Relaxed structures from a DFT study of cyclo[CCH(O)CHCHCHCH] adsorbed on Ir(211)

They can include metastable forms and reference structures, such as a clean host or a free molecule. Learned potentials proposed many of the starting structures, and made any amorphous part.

A slab (C6H5Ir72O), relaxed in rev-vdW-DF2 with the first 36 atoms held:
84
Lattice="10.5678 0 0 -2.1136 10.3543 0 0 0 25" pbc="T T F"
Ir 9.511 0.863 6
Ir 7.397 2.589 6
Ir 5.284 4.314 6
Ir 3.17 6.04 6
Ir 1.057 7.766 6
Ir -1.057 9.492 6
Ir 3.523 0 6.788
Ir 1.409 1.726 6.788
Ir -0.705 3.451 6.788
Ir 7.75 5.177 6.788
Ir 5.636 6.903 6.788
Ir 3.523 8.629 6.788
Ir 5.988 0.863 7.575
Ir 3.875 2.589 7.575
Ir 1.761 4.314 7.575
Ir -0.352 6.04 7.575
Ir 8.102 7.766 7.575
Ir 5.988 9.492 7.575
Ir 0 0 8.363
Ir 8.454 1.726 8.363
Ir 6.341 3.451 8.363
Ir 4.227 5.177 8.363
Ir 2.114 6.903 8.363
Ir 0 8.629 8.363
Ir 2.466 0.863 9.151
Ir 0.352 2.589 9.151
Ir 8.806 4.314 9.151
Ir 6.693 6.04 9.151
Ir 4.579 7.766 9.151
Ir 2.466 9.492 9.151
Ir 7.045 0 9.938
Ir 4.932 1.726 9.938
Ir 2.818 3.451 9.938
Ir 0.705 5.177 9.938
Ir -1.409 6.903 9.938
Ir 7.045 8.629 9.938
Ir 9.498 0.837 10.704
Ir 7.393 2.576 10.705
Ir 5.266 4.309 10.722
Ir 3.156 6.016 10.733
Ir 1.053 7.755 10.71
Ir -1.057 9.486 10.701
Ir 3.504 8.598 11.447
Ir 1.382 1.702 11.459
Ir 9.837 3.435 11.482
Ir 7.735 5.16 11.459
Ir 5.607 6.871 11.47
Ir 1.391 10.334 11.457
Ir 5.993 0.868 12.249
Ir 3.881 2.616 12.241
Ir -0.343 6.039 12.241
Ir 8.115 7.774 12.239
Ir 1.787 4.318 12.276
Ir 5.968 9.503 12.29
Ir 8.486 1.699 13.042
Ir 0.011 8.608 13.144
Ir -2.11 10.334 13.134
Ir 6.341 3.406 13.152
Ir 2.126 6.887 13.16
Ir 4.259 5.161 13.399
Ir 2.381 0.826 13.767
Ir 0.332 2.567 13.796
Ir 6.719 6.084 13.789
Ir 4.573 7.813 13.786
Ir 2.471 9.435 13.773
Ir 8.765 4.256 13.953
Ir 4.76 1.55 14.456
Ir 0.624 5.093 14.5
Ir 9.148 6.864 14.502
Ir 7.038 8.588 14.504
Ir 7.022 0.042 14.561
Ir 2.755 3.329 14.566
C 7.064 3.741 15.095
C 6.359 5 15.526
C 4.853 4.895 15.56
O 7.459 1.374 15.957
H 4.375 5.76 16.036
C 6.832 2.627 16.135
C 4.337 3.604 16.097
C 5.287 2.457 16.224
H 6.785 5.489 16.422
H 3.638 3.704 16.944
H 5.021 1.759 17.035
H 7.232 3.006 17.103

A slab (C6H5Ir72O), relaxed in rev-vdW-DF2 with the first 36 atoms held:
84
Lattice="10.5678 0 0 -2.1136 10.3543 0 0 0 25" pbc="T T F"
Ir 9.511 0.863 6
Ir 7.397 2.589 6
Ir 5.284 4.314 6
Ir 3.17 6.04 6
Ir 1.057 7.766 6
Ir -1.057 9.492 6
Ir 3.523 0 6.788
Ir 1.409 1.726 6.788
Ir -0.705 3.451 6.788
Ir 7.75 5.177 6.788
Ir 5.636 6.903 6.788
Ir 3.523 8.629 6.788
Ir 5.988 0.863 7.575
Ir 3.875 2.589 7.575
Ir 1.761 4.314 7.575
Ir -0.352 6.04 7.575
Ir 8.102 7.766 7.575
Ir 5.988 9.492 7.575
Ir 0 0 8.363
Ir 8.454 1.726 8.363
Ir 6.341 3.451 8.363
Ir 4.227 5.177 8.363
Ir 2.114 6.903 8.363
Ir 0 8.629 8.363
Ir 2.466 0.863 9.151
Ir 0.352 2.589 9.151
Ir 8.806 4.314 9.151
Ir 6.693 6.04 9.151
Ir 4.579 7.766 9.151
Ir 2.466 9.492 9.151
Ir 7.045 0 9.938
Ir 4.932 1.726 9.938
Ir 2.818 3.451 9.938
Ir 0.705 5.177 9.938
Ir -1.409 6.903 9.938
Ir 7.045 8.629 9.938
Ir 9.505 0.841 10.721
Ir 7.377 2.565 10.737
Ir 5.268 4.287 10.721
Ir 3.162 6.033 10.698
Ir 1.041 7.758 10.699
Ir -1.067 9.485 10.711
Ir 1.392 1.701 11.464
Ir 9.853 3.423 11.45
Ir 7.723 5.141 11.469
Ir 5.607 6.873 11.491
Ir 3.513 8.6 11.5
Ir 1.388 10.335 11.461
Ir 3.861 2.586 12.247
Ir 1.762 4.317 12.242
Ir -0.349 6.057 12.233
Ir 5.998 0.855 12.252
Ir 8.107 7.793 12.254
Ir 5.989 9.461 12.279
Ir 2.07 6.9 13.04
Ir 8.463 1.706 13.136
Ir 4.261 5.168 13.134
Ir 0.001 8.645 13.124
Ir 6.394 3.469 13.165
Ir 8.443 10.333 13.15
Ir 2.469 0.866 13.799
Ir 0.348 2.561 13.792
Ir 8.862 4.28 13.766
Ir 6.8 6.021 13.784
Ir 2.449 9.532 13.803
Ir 4.458 7.752 13.954
Ir 4.847 1.66 14.543
Ir 2.765 3.461 14.516
Ir 0.643 5.112 14.485
Ir -1.36 6.847 14.492
Ir 4.872 10.327 14.505
Ir 6.96 8.505 14.579
C 4.093 4.956 15.203
O 5.943 3.303 15.276
C 3.723 6.339 15.613
C 6.453 5.587 15.821
H 2.66 6.543 15.783
C 5.374 4.487 15.872
C 4.664 7.296 16.113
C 6.09 6.985 16.173
H 7.371 5.241 16.314
H 4.291 8.139 16.7
H 5.161 4.21 16.927
H 6.679 7.484 16.959

A slab (C6H5Ir72O), relaxed in rev-vdW-DF2 with the first 36 atoms held:
84
Lattice="10.5678 0 0 -2.1136 10.3543 0 0 0 25" pbc="T T F"
Ir 9.511 0.863 6
Ir 7.397 2.589 6
Ir 5.284 4.314 6
Ir 3.17 6.04 6
Ir 1.057 7.766 6
Ir -1.057 9.492 6
Ir 3.523 0 6.788
Ir 1.409 1.726 6.788
Ir -0.705 3.451 6.788
Ir 7.75 5.177 6.788
Ir 5.636 6.903 6.788
Ir 3.523 8.629 6.788
Ir 5.988 0.863 7.575
Ir 3.875 2.589 7.575
Ir 1.761 4.314 7.575
Ir -0.352 6.04 7.575
Ir 8.102 7.766 7.575
Ir 5.988 9.492 7.575
Ir 0 0 8.363
Ir 8.454 1.726 8.363
Ir 6.341 3.451 8.363
Ir 4.227 5.177 8.363
Ir 2.114 6.903 8.363
Ir 0 8.629 8.363
Ir 2.466 0.863 9.151
Ir 0.352 2.589 9.151
Ir 8.806 4.314 9.151
Ir 6.693 6.04 9.151
Ir 4.579 7.766 9.151
Ir 2.466 9.492 9.151
Ir 7.045 0 9.938
Ir 4.932 1.726 9.938
Ir 2.818 3.451 9.938
Ir 0.705 5.177 9.938
Ir -1.409 6.903 9.938
Ir 7.045 8.629 9.938
Ir 9.497 0.84 10.706
Ir 7.391 2.573 10.705
Ir 5.273 4.301 10.712
Ir 3.148 6.02 10.722
Ir 1.049 7.756 10.708
Ir -1.058 9.48 10.708
Ir 3.502 8.602 11.449
Ir 1.384 1.701 11.458
Ir 9.834 3.435 11.481
Ir 7.736 5.156 11.474
Ir 5.615 6.875 11.468
Ir 1.392 10.334 11.457
Ir -0.35 6.038 12.247
Ir 8.105 7.764 12.245
Ir 5.994 0.866 12.256
Ir 3.885 2.612 12.25
Ir 1.779 4.311 12.278
Ir 5.979 9.508 12.278
Ir 8.498 1.704 13.048
Ir 4.224 5.186 13.101
Ir 0.001 8.618 13.145
Ir -2.107 10.342 13.142
Ir 6.337 3.408 13.184
Ir 2.113 6.898 13.162
Ir 2.402 0.846 13.771
Ir 0.365 2.589 13.796
Ir 6.666 6.053 13.822
Ir 4.582 7.803 13.782
Ir 2.472 9.437 13.774
Ir 8.756 4.261 13.957
Ir 4.784 1.555 14.476
Ir 0.629 5.107 14.506
Ir 9.127 6.858 14.502
Ir 7.027 8.575 14.502
Ir 7.026 0.017 14.55
Ir 2.803 3.41 14.567
C 7.1 3.701 15.135
C 6.37 4.939 15.601
O 7.571 1.322 15.93
C 4.965 4.76 16.005
C 6.921 2.553 16.157
C 5.395 2.32 16.293
C 4.484 3.483 16.338
H 4.385 5.644 16.281
H 6.906 5.542 16.361
H 3.599 3.417 16.988
H 5.177 1.556 17.056
H 7.34 2.924 17.12

A slab (C6H5Ir72O), relaxed in rev-vdW-DF2 with the first 36 atoms held:
84
Lattice="10.5678 0 0 -2.1136 10.3543 0 0 0 25" pbc="T T F"
Ir 9.511 0.863 6
Ir 7.397 2.589 6
Ir 5.284 4.314 6
Ir 3.17 6.04 6
Ir 1.057 7.766 6
Ir -1.057 9.492 6
Ir 3.523 0 6.788
Ir 1.409 1.726 6.788
Ir -0.705 3.451 6.788
Ir 7.75 5.177 6.788
Ir 5.636 6.903 6.788
Ir 3.523 8.629 6.788
Ir 5.988 0.863 7.575
Ir 3.875 2.589 7.575
Ir 1.761 4.314 7.575
Ir -0.352 6.04 7.575
Ir 8.102 7.766 7.575
Ir 5.988 9.492 7.575
Ir 0 0 8.363
Ir 8.454 1.726 8.363
Ir 6.341 3.451 8.363
Ir 4.227 5.177 8.363
Ir 2.114 6.903 8.363
Ir 0 8.629 8.363
Ir 2.466 0.863 9.151
Ir 0.352 2.589 9.151
Ir 8.806 4.314 9.151
Ir 6.693 6.04 9.151
Ir 4.579 7.766 9.151
Ir 2.466 9.492 9.151
Ir 7.045 0 9.938
Ir 4.932 1.726 9.938
Ir 2.818 3.451 9.938
Ir 0.705 5.177 9.938
Ir -1.409 6.903 9.938
Ir 7.045 8.629 9.938
Ir 9.492 0.852 10.717
Ir 7.392 2.578 10.711
Ir 5.276 4.303 10.703
Ir 3.159 6.028 10.708
Ir 1.044 7.745 10.71
Ir -1.078 9.478 10.706
Ir 1.387 1.704 11.453
Ir 9.841 3.426 11.458
Ir 7.733 5.156 11.457
Ir 5.607 6.89 11.495
Ir 3.49 8.593 11.516
Ir 1.41 10.314 11.495
Ir 5.988 0.867 12.242
Ir 3.888 2.595 12.234
Ir 1.768 4.31 12.239
Ir -0.354 6.034 12.248
Ir 8.122 7.76 12.279
Ir 5.964 9.472 12.252
Ir -0.025 8.666 13.047
Ir 6.347 3.46 13.133
Ir 4.241 5.144 13.06
Ir 8.441 10.351 13.139
Ir 8.442 1.73 13.158
Ir 2.064 6.935 13.187
Ir 2.434 0.873 13.764
Ir 0.329 2.55 13.782
Ir 8.793 4.322 13.79
Ir 6.725 6.053 13.795
Ir 4.553 7.698 13.965
Ir 2.421 9.529 13.99
Ir 7.052 0.008 14.495
Ir 4.864 1.752 14.489
Ir 2.757 3.353 14.486
Ir 0.704 5.062 14.493
Ir -1.403 6.873 14.548
Ir 7.015 8.597 14.501
C 1.84 6.605 15.261
C 3.282 6.616 15.616
H 3.782 5.661 15.81
O -0.339 7.644 15.991
C 1.683 8.989 15.959
C 1.062 7.604 16.118
C 3.909 7.819 16.065
C 3.11 9.055 16.107
H 1.078 9.798 16.381
H 3.549 9.913 16.635
H 4.795 7.762 16.701
H 1.236 7.305 17.18

A slab (C6H5Ir72O), relaxed in rev-vdW-DF2 with the first 36 atoms held:
84
Lattice="10.5678 0 0 -2.1136 10.3543 0 0 0 25" pbc="T T F"
Ir 9.511 0.863 6
Ir 7.397 2.589 6
Ir 5.284 4.314 6
Ir 3.17 6.04 6
Ir 1.057 7.766 6
Ir -1.057 9.492 6
Ir 3.523 0 6.788
Ir 1.409 1.726 6.788
Ir -0.705 3.451 6.788
Ir 7.75 5.177 6.788
Ir 5.636 6.903 6.788
Ir 3.523 8.629 6.788
Ir 5.988 0.863 7.575
Ir 3.875 2.589 7.575
Ir 1.761 4.314 7.575
Ir -0.352 6.04 7.575
Ir 8.102 7.766 7.575
Ir 5.988 9.492 7.575
Ir 0 0 8.363
Ir 8.454 1.726 8.363
Ir 6.341 3.451 8.363
Ir 4.227 5.177 8.363
Ir 2.114 6.903 8.363
Ir 0 8.629 8.363
Ir 2.466 0.863 9.151
Ir 0.352 2.589 9.151
Ir 8.806 4.314 9.151
Ir 6.693 6.04 9.151
Ir 4.579 7.766 9.151
Ir 2.466 9.492 9.151
Ir 7.045 0 9.938
Ir 4.932 1.726 9.938
Ir 2.818 3.451 9.938
Ir 0.705 5.177 9.938
Ir -1.409 6.903 9.938
Ir 7.045 8.629 9.938
Ir 9.502 0.856 10.698
Ir 7.382 2.581 10.699
Ir 5.274 4.308 10.711
Ir 3.164 6.018 10.721
Ir 1.036 7.743 10.737
Ir -1.073 9.464 10.721
Ir 1.381 1.696 11.491
Ir 9.853 3.423 11.5
Ir 7.729 5.158 11.461
Ir 5.619 6.879 11.464
Ir 3.512 8.601 11.45
Ir 1.382 10.319 11.469
Ir 5.992 0.881 12.233
Ir 8.088 7.764 12.248
Ir 5.989 9.495 12.242
Ir 3.88 2.616 12.253
Ir 1.762 4.284 12.279
Ir -0.342 6.032 12.253
Ir 8.411 1.723 13.04
Ir 6.342 3.468 13.125
Ir 4.216 5.156 13.15
Ir 2.123 6.883 13.136
Ir -2.08 10.346 13.133
Ir 0.053 8.646 13.166
Ir 2.573 0.845 13.784
Ir 8.79 4.355 13.803
Ir 6.696 6.043 13.799
Ir 4.576 7.739 13.792
Ir 2.521 9.458 13.765
Ir 0.231 2.576 13.953
Ir 4.981 1.67 14.491
Ir 0.645 5.15 14.505
Ir 9.075 6.838 14.543
Ir 6.992 8.639 14.517
Ir 4.871 10.29 14.485
Ir 2.732 3.327 14.58
C 8.321 10.135 15.203
O -0.396 8.482 15.277
C 10.065 1.163 15.613
C 2.227 0.412 15.821
H 9.002 1.368 15.782
C -0.966 9.666 15.872
C 0.438 2.12 16.113
C 1.864 1.811 16.172
H 3.145 0.064 16.313
H 0.064 2.963 16.699
H -1.179 9.389 16.927
H 2.453 2.307 16.96
